Relaxed structures from a DFT study of an O vacancy near the interface of amorphous HfO2 on amorphous In2O3

They can include metastable forms and reference structures, such as a clean host or a free molecule. Learned potentials proposed many of the starting structures, and made any amorphous part.

A reaction's end (Hf40In52O157), relaxed in r2SCAN:
249
Lattice="11 0 0 0 11 0 0 0 26.2338" pbc="T T T"
Hf 7.715 8.13 0.206
O 5.824 9.463 0.24
Hf 5.615 5.458 0.302
O 9.522 7.152 0.254
O 10.97 4.564 0.37
In 1.811 5.664 0.516
O 3.911 6.421 0.472
O 1.036 0.829 0.555
In 9.817 0.227 0.659
O 7.703 0.88 0.741
O 2.691 3.67 0.968
O 2.77 9.672 1.095
In 5.696 0.339 1.391
In 0.724 2.907 1.405
In 4.287 8.271 1.355
O 3.747 1.271 1.579
O 6.498 7.145 1.572
O 8.661 9.366 1.619
O 9.866 1.999 1.905
In 10.743 8.311 1.858
In 7.885 2.884 2.039
O 1.531 7.208 2.013
O 5.583 4.588 2.076
In 2.096 0.146 2.447
O 6.073 2.008 2.636
In 4.182 3.064 2.676
O 0.948 4.709 2.864
O 0.191 10.15 3.016
O 8.172 4.712 3.142
O 5.593 10.163 3.205
O 1.306 1.937 3.285
O 4.307 7.443 3.345
In 7.5 9.267 3.304
In 6.306 6.037 3.438
In 10.119 5.36 3.581
In 2.366 6.418 3.722
O 10.014 7.465 3.683
In 10.236 1.476 3.96
O 8.208 2.022 4.079
O 3.485 4.519 4.115
O 7.113 7.646 4.432
O 2.66 10.561 4.48
In 6.304 0.963 4.593
O 4.311 2.01 4.634
In 1.583 3.583 4.613
In 4.237 9.046 4.798
O 10.401 3.466 4.868
O 7.892 10.475 4.93
In 0.765 9.575 4.999
O 2.243 8.04 5.176
In 8.119 3.739 5.315
O 6.31 5.082 5.376
O 1.275 5.593 5.482
In 8.889 7.575 5.566
O 10.695 0.459 5.696
O 9.181 5.554 5.667
In 4.748 3.711 5.815
In 3.196 0.86 6.126
O 5.084 10.683 6.125
O 6.66 2.458 6.216
O 1.834 2.567 6.418
O 10.34 8.866 6.457
O 4.576 7.919 6.621
In 8.967 10.543 6.678
In 10.769 4.831 6.816
In 2.608 6.728 6.883
O 7.548 7.92 7.146
O 4.109 5.194 7.197
In 5.956 6.345 7.162
In 0.316 1.598 7.532
O 4.2 2.319 7.483
O 9.798 3.134 7.648
O 1.871 10.903 7.602
In 5.679 9.37 7.841
In 6.046 1.444 7.934
O 1.492 5.007 8.074
O 7.391 10.783 8.114
O 10.108 0.098 8.417
O 1.579 7.705 8.402
In 2.928 3.62 8.511
O 9.814 5.984 8.498
In 0.42 9.391 8.518
O 7.207 5.179 8.587
O 4.697 10.942 9.029
In 8.168 7.236 9.053
O 5.938 7.693 9.114
O 1.494 2.147 9.368
In 9.05 4.02 9.402
In 0.636 6.189 9.525
In 2.693 0.365 9.591
O 9.615 8.781 9.652
O 6.468 2.325 9.758
In 8.624 10.825 10.009
O 4.043 4.366 10.068
In 6.078 4.381 10.152
O 1.387 9.967 10.401
O 10.807 4.49 10.54
O 9.346 1.838 10.614
In 5.503 0.804 10.914
O 6.648 10.015 10.928
In 0.327 2.534 11.133
O 7.899 7.301 11.196
O 3.642 7.509 11.231
In 5.743 8.006 11.179
O 7.953 4.301 11.269
O 3.539 1.215 11.394
O 0.661 7.023 11.411
In 9.763 8.198 11.714
In 3.651 5.527 11.802
O 5.744 5.753 11.796
In 2.024 8.639 11.856
O 2.116 4.141 12.024
O 9.016 10.205 12.086
In 8.292 2.553 12.375
O 6.68 1.238 12.543
In 0.261 5.28 12.67
In 7.676 5.841 12.759
O 0.869 1.362 12.863
In 2.824 2.323 13.047
O 10.26 3.51 12.964
O 5.894 8.603 13.246
O 0.226 8.937 13.192
In 7.144 10.288 13.177
O 9.577 6.685 13.291
O 3.142 9.057 13.565
In 10.325 10.786 13.588
O 9.168 1.496 14.031
O 7.072 3.518 14.113
O 4.101 5.808 14.111
O 1.617 3.688 14.46
O 0.903 6.286 14.465
O 3.654 1.082 14.567
Hf 0.059 2.526 14.695
O 6.85 6.075 14.672
Hf 4.565 8.105 14.751
O 8.97 9.273 14.834
In 2.241 10.452 14.792
Hf 10.529 7.763 14.928
Hf 5.494 4.469 15.005
O 6.92 0.314 15.153
O 0.48 0.464 15.255
Hf 2.44 5.386 15.456
Hf 7.917 2.226 15.592
O 9.608 3.634 15.617
O 1.114 8.755 15.674
O 3.704 3.826 15.911
O 6.144 8.387 15.946
O 3.874 9.753 16.015
Hf 4.952 0.65 16.164
O 9.344 6.514 16.244
O 3.323 7.147 16.187
O 5.944 2.599 16.312
Hf 7.255 6.894 16.529
O 9.138 0.947 16.597
Hf 8.193 10.154 16.574
O 0.825 2.425 16.703
O 5.779 5.374 16.784
O 10.185 9.752 17.236
Hf 9.428 4.703 17.287
O 1.774 5.029 17.317
Hf 2.287 8.508 17.306
Hf 0.082 0.666 17.498
O 8.066 3.22 17.512
O 6.231 10.688 17.455
O 3.697 1.186 17.612
Hf 2.562 3.056 17.646
O 8.032 8.401 17.74
O 1.683 10.412 17.795
Hf 6.303 3.963 18.092
O 0.705 7.462 18.09
O 7.726 5.62 18.267
O 4.418 3.466 18.543
O 10.642 4.448 18.779
Hf 10.049 8.595 18.881
O 8.369 10.489 18.862
O 1.515 1.605 18.999
O 10.078 1.558 19.086
O 3.226 8.989 19.124
Hf 6.549 9.687 19.128
Hf 1.238 5.804 19.338
O 5.894 7.801 19.298
Hf 2.959 0.112 19.357
O 2.135 3.856 19.597
O 3.178 6.221 19.556
O 9.05 7.218 19.942
O 4.967 10.704 19.924
Hf 0.246 2.909 20.138
O 6.161 4.46 20.112
Hf 7.174 6.41 20.242
O 10.525 9.935 20.265
Hf 8.912 0.62 20.453
Hf 4.098 3.648 20.514
Hf 4.043 7.651 20.468
O 7.19 1.815 20.601
O 0.495 7.45 20.565
O 3.693 1.691 20.774
O 7.153 10.229 21.091
O 0.32 4.913 21.153
O 1.974 10.712 21.191
O 8.464 5.119 21.291
O 9.577 2.5 21.37
O 5.494 6.677 21.48
Hf 5.631 0.77 21.563
Hf 0.878 9.084 21.731
Hf 9.923 6.521 21.83
Hf 7.467 3.491 21.854
O 1.105 2.454 21.973
O 3.204 4.708 21.956
O 7.806 7.576 22.016
O 2.799 8.046 21.997
O 5.376 2.847 22.168
O 9.309 0.121 22.393
O 10.026 8.518 22.622
O 4.256 10.913 22.729
Hf 2.476 1.049 22.808
Hf 8.049 9.549 22.884
Hf 1.335 4.432 22.997
O 0.703 6.471 23.137
O 6.464 4.799 23.172
Hf 10.228 1.774 23.305
Hf 6.461 6.82 23.377
O 6.781 0.333 23.525
O 8.214 2.796 23.549
Hf 4.448 4.381 23.598
O 6.152 8.843 23.629
O 0.811 0.579 23.798
O 2.99 2.811 23.791
O 1.179 9.031 23.8
O 9.277 6.263 23.882
O 4.548 6.429 23.924
O 10.77 3.649 23.979
Hf 2.625 7.3 23.982
O 2.501 5.213 24.488
Hf 5.023 10.298 24.546
Hf 10.476 7.871 24.673
O 8.579 8.995 24.783
O 3.13 0.426 24.851
O 3.525 8.9 24.907
O 9.359 1.125 25.041
Hf 7.419 1.762 25.118
In 9.387 4.724 25.3
O 6.921 6.538 25.374
O 4.985 3.862 25.479
O 5.468 1.123 25.584
O 1.273 7.344 25.572
Hf 1.775 10.09 25.55
In 3.528 2.239 25.865
O 7.8 3.624 26.193
O 10.871 9.489 26.204
